Relaxed structures from a DFT study of H2S adsorbed on bare GaP(110)

They can include metastable forms and reference structures, such as a clean host or a free molecule. Learned potentials proposed many of the starting structures, and made any amorphous part.

A slab (Ga30H2P30S), relaxed in r2SCAN+rVV10 with the first 24 atoms held:
63
Lattice="11.5331 0 0 0 10.8735 0 0 0 25" pbc="T T F"
P 1.923 1.507 5
P 5.767 1.509 5
P 9.61 1.507 5
P 1.922 6.945 5.001
P 5.767 6.945 5
P 9.611 6.945 5.001
Ga 0 0.376 5.609
Ga 3.845 0.375 5.609
Ga 7.688 0.375 5.609
Ga 0 5.812 5.609
Ga 3.845 5.813 5.609
Ga 7.689 5.813 5.609
Ga 1.923 2.694 7.054
Ga 5.767 2.695 7.055
Ga 9.611 2.694 7.054
P 0 4.058 7.123
P 3.844 4.06 7.124
P 7.689 4.06 7.124
Ga 1.922 8.131 7.055
Ga 5.767 8.131 7.055
Ga 9.611 8.131 7.055
P 0 9.496 7.125
P 3.844 9.496 7.125
P 7.689 9.496 7.125
Ga 3.843 0.003 9.049
Ga 7.691 0.003 9.049
P 1.923 1.382 9.046
P 5.767 1.381 9.046
P 9.611 1.382 9.046
Ga 0 5.432 9.046
Ga 3.846 5.439 9.045
Ga 7.687 5.439 9.045
P 1.922 6.812 9.041
P 5.767 6.82 9.048
P 9.611 6.812 9.041
Ga 0 0.004 9.052
Ga 5.767 2.699 11.033
P 0 4.038 10.961
P 3.838 4.055 10.962
P 7.696 4.055 10.962
Ga 1.907 8.148 11.007
Ga 5.767 8.143 11.031
Ga 9.627 8.148 11.007
P 0.001 9.522 10.967
P 3.842 9.501 10.979
P 7.693 9.501 10.979
Ga 1.922 2.668 11.053
Ga 9.612 2.668 11.054
Ga 3.839 0.39 12.497
Ga 7.696 0.389 12.498
Ga 0.001 5.782 12.468
Ga 3.872 5.797 12.479
Ga 7.663 5.798 12.48
Ga 0.001 0.215 12.719
P 1.922 1.508 13.099
P 5.767 1.517 13.088
P 9.613 1.507 13.099
P 1.926 6.918 13.054
P 9.609 6.919 13.055
P 5.767 6.956 13.101
H 10.564 8.749 14.286
H 0.979 8.751 14.28
S 0.005 9.619 14.723

A slab (Ga30H2P30S), relaxed in r2SCAN+rVV10 with the first 24 atoms held:
63
Lattice="11.5331 0 0 0 10.8735 0 0 0 25" pbc="T T F"
P 1.923 1.507 5
P 5.767 1.509 5
P 9.61 1.507 5
P 1.922 6.945 5.001
P 5.767 6.945 5
P 9.611 6.945 5.001
Ga 0 0.376 5.609
Ga 3.845 0.375 5.609
Ga 7.688 0.375 5.609
Ga 0 5.812 5.609
Ga 3.845 5.813 5.609
Ga 7.689 5.813 5.609
Ga 1.923 2.694 7.054
Ga 5.767 2.695 7.055
Ga 9.611 2.694 7.054
P 0 4.058 7.123
P 3.844 4.06 7.124
P 7.689 4.06 7.124
Ga 1.922 8.131 7.055
Ga 5.767 8.131 7.055
Ga 9.611 8.131 7.055
P 0 9.496 7.125
P 3.844 9.496 7.125
P 7.689 9.496 7.125
Ga 3.843 0.002 9.049
Ga 7.689 0.003 9.048
P 1.923 1.381 9.046
P 5.766 1.382 9.048
P 9.61 1.382 9.046
Ga 0.002 5.433 9.045
Ga 3.844 5.438 9.046
Ga 7.684 5.44 9.044
P 1.922 6.814 9.043
P 5.764 6.82 9.048
P 9.611 6.811 9.04
Ga 0.001 0.005 9.052
Ga 5.763 2.702 11.035
Ga 9.608 2.678 11.047
P 0.001 4.038 10.958
P 3.836 4.058 10.967
P 7.692 4.06 10.963
Ga 1.91 8.141 11.019
Ga 5.764 8.142 11.031
Ga 9.626 8.146 11.004
P 0.002 9.514 10.964
P 3.84 9.5 10.978
P 7.691 9.498 10.975
Ga 1.922 2.669 11.052
Ga 3.834 0.384 12.501
Ga 7.688 0.387 12.489
Ga 0.021 5.784 12.464
Ga 3.848 5.808 12.481
Ga 7.657 5.803 12.482
Ga 11.532 0.216 12.7
P 9.617 6.911 13.046
P 1.915 1.505 13.097
P 5.764 1.514 13.089
P 9.61 1.505 13.086
P 1.919 6.941 13.079
P 5.759 6.956 13.099
H 10.648 8.625 14.224
S 11.501 9.592 14.735
H 10.487 10.281 15.295
